Relaxed crystal structures

Zn3Ga2Se6 (P3m1), relaxed in r2SCAN+rVV10:
{"group": "P3m1", "cell": {"a": 3.902, "c": 18.93}, "sites": [["Zn", "1a", 0, 0, 0], ["Zn", "1a", 0, 0, 0.4247], ["Zn", "1b", "1/3", "2/3", 0.5998], ["Ga", "1b", "1/3", "2/3", 0.1791], ["Ga", "1c", "2/3", "1/3", 0.8003], ["Se", "1a", 0, 0, 0.2309], ["Se", "1a", 0, 0, 0.5579], ["Se", "1a", 0, 0, 0.8753], ["Se", "1b", "1/3", "2/3", 0.0502], ["Se", "1b", "1/3", "2/3", 0.3799], ["Se", "1b", "1/3", "2/3", 0.7322]]}

Zn3In2Se6 (P3m1), relaxed in r2SCAN+rVV10:
{"group": "P3m1", "cell": {"a": 4.026, "c": 19.247}, "sites": [["Zn", "1a", 0, 0, 0], ["Zn", "1a", 0, 0, 0.425], ["Zn", "1b", "1/3", "2/3", 0.5925], ["In", "1b", "1/3", "2/3", 0.1822], ["In", "1c", "2/3", "1/3", 0.7972], ["Se", "1a", 0, 0, 0.2417], ["Se", "1a", 0, 0, 0.5571], ["Se", "1a", 0, 0, 0.8771], ["Se", "1b", "1/3", "2/3", 0.0455], ["Se", "1b", "1/3", "2/3", 0.3856], ["Se", "1b", "1/3", "2/3", 0.7243]]}

Cd3In2S6 (P3m1), relaxed in r2SCAN+rVV10:
{"group": "P3m1", "cell": {"a": 4.153, "c": 17.961}, "sites": [["Cd", "1a", 0, 0, 0], ["Cd", "1a", 0, 0, 0.3893], ["Cd", "1b", "1/3", "2/3", 0.5761], ["In", "1b", "1/3", "2/3", 0.1921], ["In", "1c", "2/3", "1/3", 0.7882], ["S", "1a", 0, 0, 0.2048], ["S", "1a", 0, 0, 0.5315], ["S", "1a", 0, 0, 0.86], ["S", "1b", "1/3", "2/3", 0.047], ["S", "1b", "1/3", "2/3", 0.3442], ["S", "1b", "1/3", "2/3", 0.7182]]}

Cd3In2Se6 (P3m1), relaxed in r2SCAN+rVV10:
{"group": "P3m1", "cell": {"a": 4.224, "c": 19.817}, "sites": [["Cd", "1a", 0, 0, 0], ["Cd", "1a", 0, 0, 0.4123], ["Cd", "1b", "1/3", "2/3", 0.593], ["In", "1b", "1/3", "2/3", 0.1856], ["In", "1c", "2/3", "1/3", 0.7971], ["Se", "1a", 0, 0, 0.2321], ["Se", "1a", 0, 0, 0.5485], ["Se", "1a", 0, 0, 0.8699], ["Se", "1b", "1/3", "2/3", 0.0521], ["Se", "1b", "1/3", "2/3", 0.3643], ["Se", "1b", "1/3", "2/3", 0.7293]]}
